Relaxed structures from a DFT study of the reaction SiH2Cl* → SiHCl* + H* (decomposition of an adsorbed fragment; the group's H moves to a surface Si atom that is three or more bonds from its site, and its Si atom bonds to a surface Si atom that is two bonds from its site) at the two atoms of one dimer (Si-SiH2Cl and Ge-Cl) on otherwise clean Si(001)-2×1

They can include metastable forms and reference structures, such as a clean host or a free molecule. Learned potentials proposed many of the starting structures, and made any amorphous part.

A slab (Cl2GeH34Si112), relaxed in r2SCAN+rVV10 with the first 64 atoms held:
149
Lattice="15.3748 0 0 0 15.3748 0 0 0 25" pbc="T T F"
H 1.922 0.789 6
H 5.766 0.789 6
H 9.609 0.789 6
H 13.453 0.789 6
H 1.922 3.055 6
H 5.766 3.055 6
H 9.609 3.055 6
H 13.453 3.055 6
H 1.922 4.633 6
H 5.766 4.633 6
H 9.609 4.633 6
H 13.453 4.633 6
H 1.922 6.899 6
H 5.766 6.899 6
H 9.609 6.899 6
H 13.453 6.899 6
H 1.922 8.476 6
H 5.766 8.476 6
H 9.609 8.476 6
H 13.453 8.476 6
H 1.922 10.742 6
H 5.766 10.742 6
H 9.609 10.742 6
H 13.453 10.742 6
H 1.922 12.32 6
H 5.766 12.32 6
H 9.609 12.32 6
H 13.453 12.32 6
H 1.922 14.586 6
H 5.766 14.586 6
H 9.609 14.586 6
H 13.453 14.586 6
Si 1.922 1.922 6.968
Si 5.766 1.922 6.968
Si 9.609 1.922 6.968
Si 13.453 1.922 6.968
Si 1.922 5.766 6.968
Si 5.766 5.766 6.968
Si 9.609 5.766 6.968
Si 13.453 5.766 6.968
Si 1.922 9.609 6.968
Si 5.766 9.609 6.968
Si 9.609 9.609 6.968
Si 13.453 9.609 6.968
Si 1.922 13.453 6.968
Si 5.766 13.453 6.968
Si 9.609 13.453 6.968
Si 13.453 13.453 6.968
Si 0 1.922 8.327
Si 3.844 1.922 8.327
Si 7.687 1.922 8.327
Si 11.531 1.922 8.327
Si 0 5.766 8.327
Si 3.844 5.766 8.327
Si 7.687 5.766 8.327
Si 11.531 5.766 8.327
Si 0 9.609 8.327
Si 3.844 9.609 8.327
Si 7.687 9.609 8.327
Si 11.531 9.609 8.327
Si 0 13.453 8.327
Si 3.844 13.453 8.327
Si 7.687 13.453 8.327
Si 11.531 13.453 8.327
Si 3.874 0.004 9.692
Si 7.641 0.001 9.698
Si 11.523 0.006 9.709
Si 15.317 0.002 9.678
Si 3.9 3.835 9.668
Si 7.677 3.838 9.684
Si 11.599 3.832 9.676
Si 15.366 3.84 9.682
Si 3.859 7.694 9.671
Si 7.638 7.692 9.677
Si 11.57 7.701 9.669
Si 15.329 7.689 9.671
Si 3.903 11.53 9.684
Si 7.663 11.53 9.691
Si 11.558 11.523 9.705
Si 15.35 11.532 9.685
Si 1.896 0.001 10.937
Si 1.958 3.842 10.941
Si 9.652 3.8 10.937
Si 1.9 7.686 10.939
Si 9.613 7.717 10.92
Si 1.946 11.532 10.94
Si 9.57 0.018 11.027
Si 9.6 11.512 11
Si 13.428 0.01 11.13
Si 5.778 3.817 11.112
Si 13.489 3.835 11.129
Si 5.733 7.703 11.11
Si 13.45 7.689 11.116
Si 5.786 11.532 11.15
Si 13.465 11.533 11.138
Si 5.753 0.011 11.16
Si 9.707 5.765 12.142
Si 1.924 1.92 12.267
Si 1.945 5.765 12.268
Si 1.914 9.609 12.264
Si 9.549 9.579 12.333
Si 9.555 13.436 12.329
Si 1.924 13.456 12.265
Si 9.55 1.957 12.386
Si 5.737 5.76 12.451
Si 13.51 5.765 12.509
Si 13.475 9.603 12.531
Si 13.48 13.465 12.532
Si 5.779 1.935 12.585
Si 13.468 1.922 12.552
Si 5.752 9.599 12.554
Si 5.763 13.458 12.558
Si 7.84 5.764 13.478
Si 11.475 5.71 13.689
Si 0.116 1.811 13.809
Si 3.737 2.031 13.804
Si 11.453 1.988 13.829
Si 3.768 5.658 13.797
Si 0.131 5.872 13.798
Si 0.11 9.49 13.81
Si 11.438 9.609 13.754
Si 3.726 9.718 13.794
Si 3.735 13.35 13.802
Si 7.765 13.527 13.838
Si 11.463 13.469 13.792
Si 0.116 13.566 13.806
Si 7.761 1.929 13.933
Si 7.736 9.532 13.88
Si 2.855 0.004 14.546
Si 1.004 3.842 14.537
Si 2.864 7.681 14.528
Si 0.985 11.527 14.536
Si 10.481 0.035 14.617
Si 10.683 11.539 14.779
Ge 10.784 7.624 14.946
Si 10.769 3.9 14.953
Si 8.384 4.019 14.968
Si 8.338 7.49 14.992
Si 8.309 11.536 15.007
Si 0.629 0 15.273
Si 8.247 0.006 15.252
Si 3.229 3.848 15.258
Si 0.642 7.677 15.269
Si 3.208 11.532 15.255
H 6.088 5.73 16.233
Si 7.57 5.735 16.43
H 7.918 11.541 16.445
Cl 11.597 7.603 16.976
Cl 7.927 5.746 18.459

A slab (Cl2GeH34Si112), relaxed in r2SCAN+rVV10 with the first 64 atoms held:
149
Lattice="15.3748 0 0 0 15.3748 0 0 0 25" pbc="T T F"
H 1.922 0.789 6
H 5.766 0.789 6
H 9.609 0.789 6
H 13.453 0.789 6
H 1.922 3.055 6
H 5.766 3.055 6
H 9.609 3.055 6
H 13.453 3.055 6
H 1.922 4.633 6
H 5.766 4.633 6
H 9.609 4.633 6
H 13.453 4.633 6
H 1.922 6.899 6
H 5.766 6.899 6
H 9.609 6.899 6
H 13.453 6.899 6
H 1.922 8.476 6
H 5.766 8.476 6
H 9.609 8.476 6
H 13.453 8.476 6
H 1.922 10.742 6
H 5.766 10.742 6
H 9.609 10.742 6
H 13.453 10.742 6
H 1.922 12.32 6
H 5.766 12.32 6
H 9.609 12.32 6
H 13.453 12.32 6
H 1.922 14.586 6
H 5.766 14.586 6
H 9.609 14.586 6
H 13.453 14.586 6
Si 1.922 1.922 6.968
Si 5.766 1.922 6.968
Si 9.609 1.922 6.968
Si 13.453 1.922 6.968
Si 1.922 5.766 6.968
Si 5.766 5.766 6.968
Si 9.609 5.766 6.968
Si 13.453 5.766 6.968
Si 1.922 9.609 6.968
Si 5.766 9.609 6.968
Si 9.609 9.609 6.968
Si 13.453 9.609 6.968
Si 1.922 13.453 6.968
Si 5.766 13.453 6.968
Si 9.609 13.453 6.968
Si 13.453 13.453 6.968
Si 0 1.922 8.327
Si 3.844 1.922 8.327
Si 7.687 1.922 8.327
Si 11.531 1.922 8.327
Si 0 5.766 8.327
Si 3.844 5.766 8.327
Si 7.687 5.766 8.327
Si 11.531 5.766 8.327
Si 0 9.609 8.327
Si 3.844 9.609 8.327
Si 7.687 9.609 8.327
Si 11.531 9.609 8.327
Si 0 13.453 8.327
Si 3.844 13.453 8.327
Si 7.687 13.453 8.327
Si 11.531 13.453 8.327
Si 3.871 0.003 9.694
Si 7.635 0.002 9.7
Si 11.523 0.007 9.706
Si 15.313 0.001 9.679
Si 3.898 3.835 9.668
Si 7.67 3.839 9.678
Si 11.602 3.833 9.671
Si 15.365 3.84 9.681
Si 3.86 7.694 9.674
Si 7.642 7.692 9.682
Si 11.571 7.7 9.669
Si 15.327 7.69 9.674
Si 3.904 11.53 9.685
Si 7.663 11.529 9.691
Si 11.561 11.522 9.703
Si 15.349 11.532 9.687
Si 1.892 0 10.938
Si 1.956 3.842 10.94
Si 9.648 3.813 10.917
Si 1.9 7.688 10.94
Si 9.617 7.725 10.925
Si 1.946 11.532 10.941
Si 9.567 0.018 11.014
Si 9.603 11.507 10.99
Si 13.424 0.003 11.132
Si 5.776 3.818 11.111
Si 13.488 3.836 11.128
Si 5.736 7.705 11.115
Si 13.447 7.695 11.121
Si 13.465 11.53 11.142
Si 5.75 0.007 11.165
Si 5.787 11.531 11.151
Si 9.706 5.766 12.139
Si 1.917 1.92 12.266
Si 9.548 1.966 12.35
Si 1.944 5.766 12.267
Si 1.914 9.61 12.267
Si 9.562 9.583 12.339
Si 9.561 13.437 12.303
Si 1.916 13.455 12.267
Si 13.463 1.921 12.546
Si 5.737 5.759 12.454
Si 13.51 5.766 12.509
Si 13.46 9.605 12.547
Si 13.458 13.459 12.541
Si 5.773 1.936 12.584
Si 5.758 9.601 12.561
Si 5.766 13.453 12.565
Si 7.843 5.763 13.482
Si 11.473 5.728 13.69
Si 0.109 1.81 13.809
Si 3.73 2.03 13.802
Si 11.435 1.975 13.808
Si 3.765 5.657 13.798
Si 0.131 5.873 13.797
Si 0.106 9.492 13.809
Si 11.423 9.636 13.782
Si 3.728 9.72 13.797
Si 3.731 13.347 13.802
Si 11.427 13.415 13.786
Si 7.784 13.495 13.833
Si 0.104 13.56 13.805
Si 7.769 1.943 13.921
Si 7.748 9.545 13.885
Si 2.846 0.001 14.54
Si 0.999 3.841 14.536
Si 2.864 7.683 14.528
Si 0.983 11.527 14.538
Si 10.467 0.009 14.573
Si 10.757 3.902 14.94
Ge 10.787 7.637 14.944
Si 8.372 4.024 14.981
Si 8.343 7.495 14.991
Si 8.343 11.529 15.036
Si 10.742 11.524 14.977
Si 8.26 0.004 15.217
Si 3.224 3.847 15.259
Si 0.642 7.678 15.267
Si 3.206 11.532 15.258
Si 0.621 15.371 15.269
H 6.086 5.741 16.244
Si 7.568 5.752 16.436
H 7.857 11.548 16.445
Cl 11.603 7.564 16.973
Cl 7.932 5.758 18.463

A slab (Cl2GeH34Si112), relaxed in r2SCAN+rVV10 with the first 64 atoms held:
149
Lattice="15.3748 0 0 0 15.3748 0 0 0 25" pbc="T T F"
H 1.922 0.789 6
H 5.766 0.789 6
H 9.609 0.789 6
H 13.453 0.789 6
H 1.922 3.055 6
H 5.766 3.055 6
H 9.609 3.055 6
H 13.453 3.055 6
H 1.922 4.633 6
H 5.766 4.633 6
H 9.609 4.633 6
H 13.453 4.633 6
H 1.922 6.899 6
H 5.766 6.899 6
H 9.609 6.899 6
H 13.453 6.899 6
H 1.922 8.476 6
H 5.766 8.476 6
H 9.609 8.476 6
H 13.453 8.476 6
H 1.922 10.742 6
H 5.766 10.742 6
H 9.609 10.742 6
H 13.453 10.742 6
H 1.922 12.32 6
H 5.766 12.32 6
H 9.609 12.32 6
H 13.453 12.32 6
H 1.922 14.586 6
H 5.766 14.586 6
H 9.609 14.586 6
H 13.453 14.586 6
Si 1.922 1.922 6.968
Si 5.766 1.922 6.968
Si 9.609 1.922 6.968
Si 13.453 1.922 6.968
Si 1.922 5.766 6.968
Si 5.766 5.766 6.968
Si 9.609 5.766 6.968
Si 13.453 5.766 6.968
Si 1.922 9.609 6.968
Si 5.766 9.609 6.968
Si 9.609 9.609 6.968
Si 13.453 9.609 6.968
Si 1.922 13.453 6.968
Si 5.766 13.453 6.968
Si 9.609 13.453 6.968
Si 13.453 13.453 6.968
Si 0 1.922 8.327
Si 3.844 1.922 8.327
Si 7.687 1.922 8.327
Si 11.531 1.922 8.327
Si 0 5.766 8.327
Si 3.844 5.766 8.327
Si 7.687 5.766 8.327
Si 11.531 5.766 8.327
Si 0 9.609 8.327
Si 3.844 9.609 8.327
Si 7.687 9.609 8.327
Si 11.531 9.609 8.327
Si 0 13.453 8.327
Si 3.844 13.453 8.327
Si 7.687 13.453 8.327
Si 11.531 13.453 8.327
Si 7.631 0 9.704
Si 11.515 -0.001 9.716
Si 3.899 3.844 9.681
Si 7.655 3.845 9.683
Si 11.567 3.85 9.698
Si 15.352 3.843 9.68
Si 3.858 7.682 9.674
Si 7.642 7.682 9.682
Si 11.578 7.67 9.666
Si 15.325 7.686 9.675
Si 3.901 11.539 9.671
Si 7.678 11.54 9.685
Si 11.61 11.543 9.672
Si 15.366 11.535 9.682
Si 3.866 15.369 9.694
Si 15.306 15.37 9.678
Si 1.944 3.845 10.938
Si 1.899 7.693 10.94
Si 9.621 7.675 10.914
Si 1.957 11.535 10.941
Si 9.66 11.579 10.922
Si 1.887 15.372 10.935
Si 9.598 3.871 10.972
Si 9.55 15.351 11.034
Si 5.784 3.841 11.144
Si 13.473 3.841 11.135
Si 5.735 7.685 11.113
Si 13.447 7.691 11.125
Si 13.494 11.533 11.133
Si 5.781 11.551 11.116
Si 13.42 15.352 11.137
Si 5.745 15.344 11.166
Si 9.731 9.621 12.139
Si 1.914 1.921 12.257
Si 9.594 1.964 12.314
Si 1.919 5.768 12.263
Si 9.594 5.792 12.313
Si 1.943 9.614 12.27
Si 1.913 13.457 12.269
Si 9.57 13.42 12.389
Si 5.73 1.911 12.544
Si 13.48 1.905 12.525
Si 5.738 5.776 12.539
Si 13.479 5.769 12.529
Si 5.753 9.62 12.474
Si 13.475 9.609 12.528
Si 5.786 13.421 12.604
Si 13.436 13.44 12.563
Si 7.874 9.623 13.481
Si 11.447 9.749 13.73
Si 0.112 1.809 13.804
Si 7.722 1.784 13.843
Si 11.463 1.905 13.775
Si 3.714 2.025 13.802
Si 3.724 5.661 13.799
Si 11.448 5.737 13.76
Si 0.114 5.884 13.808
Si 7.731 5.883 13.845
Si 0.117 9.5 13.786
Si 3.765 9.725 13.8
Si 3.729 13.34 13.805
Si 0.095 13.563 13.799
Si 11.44 13.255 13.874
Si 7.787 13.351 13.946
Si 0.988 3.847 14.532
Si 2.867 7.703 14.531
Si 0.978 11.532 14.522
Si 2.84 15.364 14.539
Si 8.481 3.817 14.631
Si 10.56 15.273 14.559
Ge 10.834 7.753 14.9
Si 10.845 3.82 14.989
Si 8.394 7.897 14.981
Si 8.52 11.294 15.009
Si 3.192 11.53 15.248
Si 8.329 15.307 15.195
Si 3.212 3.845 15.262
Si 0.642 7.702 15.263
Si 10.945 11.432 15.312
Si 0.617 15.37 15.269
H 11.209 3.846 16.432
Si 7.812 9.597 16.592
Cl 5.755 9.531 16.88
Cl 11.573 7.717 16.965
H 8.407 9.536 17.954

A slab (Cl2GeH34Si112), relaxed in r2SCAN+rVV10 with the first 64 atoms held:
149
Lattice="15.3748 0 0 0 15.3748 0 0 0 25" pbc="T T F"
H 1.922 0.789 6
H 5.766 0.789 6
H 9.609 0.789 6
H 13.453 0.789 6
H 1.922 3.055 6
H 5.766 3.055 6
H 9.609 3.055 6
H 13.453 3.055 6
H 1.922 4.633 6
H 5.766 4.633 6
H 9.609 4.633 6
H 13.453 4.633 6
H 1.922 6.899 6
H 5.766 6.899 6
H 9.609 6.899 6
H 13.453 6.899 6
H 1.922 8.476 6
H 5.766 8.476 6
H 9.609 8.476 6
H 13.453 8.476 6
H 1.922 10.742 6
H 5.766 10.742 6
H 9.609 10.742 6
H 13.453 10.742 6
H 1.922 12.32 6
H 5.766 12.32 6
H 9.609 12.32 6
H 13.453 12.32 6
H 1.922 14.586 6
H 5.766 14.586 6
H 9.609 14.586 6
H 13.453 14.586 6
Si 1.922 1.922 6.968
Si 5.766 1.922 6.968
Si 9.609 1.922 6.968
Si 13.453 1.922 6.968
Si 1.922 5.766 6.968
Si 5.766 5.766 6.968
Si 9.609 5.766 6.968
Si 13.453 5.766 6.968
Si 1.922 9.609 6.968
Si 5.766 9.609 6.968
Si 9.609 9.609 6.968
Si 13.453 9.609 6.968
Si 1.922 13.453 6.968
Si 5.766 13.453 6.968
Si 9.609 13.453 6.968
Si 13.453 13.453 6.968
Si 0 1.922 8.327
Si 3.844 1.922 8.327
Si 7.687 1.922 8.327
Si 11.531 1.922 8.327
Si 0 5.766 8.327
Si 3.844 5.766 8.327
Si 7.687 5.766 8.327
Si 11.531 5.766 8.327
Si 0 9.609 8.327
Si 3.844 9.609 8.327
Si 7.687 9.609 8.327
Si 11.531 9.609 8.327
Si 0 13.453 8.327
Si 3.844 13.453 8.327
Si 7.687 13.453 8.327
Si 11.531 13.453 8.327
Si 15.308 0.001 9.681
Si 3.906 3.846 9.688
Si 7.668 3.846 9.695
Si 15.35 3.843 9.689
Si 11.568 3.852 9.705
Si 3.859 7.681 9.679
Si 7.635 7.685 9.68
Si 11.573 7.673 9.666
Si 15.324 7.683 9.677
Si 3.898 11.54 9.671
Si 7.662 11.536 9.674
Si 11.604 11.542 9.667
Si 15.367 11.536 9.678
Si 3.869 15.372 9.696
Si 7.628 15.37 9.697
Si 11.526 15.368 9.702
Si 1.889 0.004 10.938
Si 1.947 3.846 10.943
Si 1.898 7.689 10.943
Si 9.612 7.654 10.908
Si 1.954 11.536 10.942
Si 9.643 11.562 10.9
Si 9.61 3.864 10.996
Si 9.563 15.345 10.998
Si 13.417 0.005 11.138
Si 13.469 3.843 11.15
Si 5.737 7.676 11.124
Si 13.443 7.671 11.127
Si 13.491 11.541 11.122
Si 5.775 11.554 11.118
Si 5.794 3.846 11.156
Si 5.748 15.362 11.17
Si 9.701 9.61 12.118
Si 1.917 1.924 12.268
Si 9.592 1.917 12.298
Si 1.915 5.768 12.271
Si 9.592 5.802 12.338
Si 1.942 9.613 12.267
Si 9.544 13.404 12.333
Si 1.913 13.46 12.267
Si 5.74 9.619 12.474
Si 13.508 9.608 12.497
Si 13.454 13.457 12.538
Si 5.76 1.922 12.567
Si 13.443 1.919 12.561
Si 5.757 5.775 12.57
Si 13.447 5.761 12.563
Si 5.775 13.435 12.594
Si 7.859 9.617 13.488
Si 11.467 9.651 13.665
Si 0.103 1.817 13.806
Si 7.781 1.816 13.836
Si 3.727 2.032 13.81
Si 11.413 2.015 13.825
Si 3.726 5.662 13.808
Si 11.412 5.668 13.816
Si 0.103 5.878 13.811
Si 0.123 9.498 13.79
Si 3.756 9.723 13.804
Si 3.724 13.349 13.805
Si 11.42 13.396 13.786
Si 0.097 13.572 13.802
Si 7.751 5.873 13.899
Si 7.781 13.427 13.927
Si 2.846 0.002 14.546
Si 0.986 3.848 14.543
Si 2.858 7.699 14.54
Si 0.979 11.537 14.518
Si 10.491 0.007 14.565
Si 8.693 3.838 14.591
Ge 10.843 7.723 14.915
Si 8.402 7.907 14.996
Si 8.393 11.334 14.998
Si 10.793 11.465 14.981
Si 0.619 0.005 15.268
Si 3.21 3.847 15.269
Si 10.912 3.845 15.251
Si 0.631 7.696 15.266
Si 3.191 11.535 15.25
Si 8.285 15.347 15.258
H 11.37 11.431 16.354
Si 7.832 9.603 16.602
Cl 5.786 9.547 16.937
Cl 11.635 7.873 16.956
H 8.467 9.599 17.947
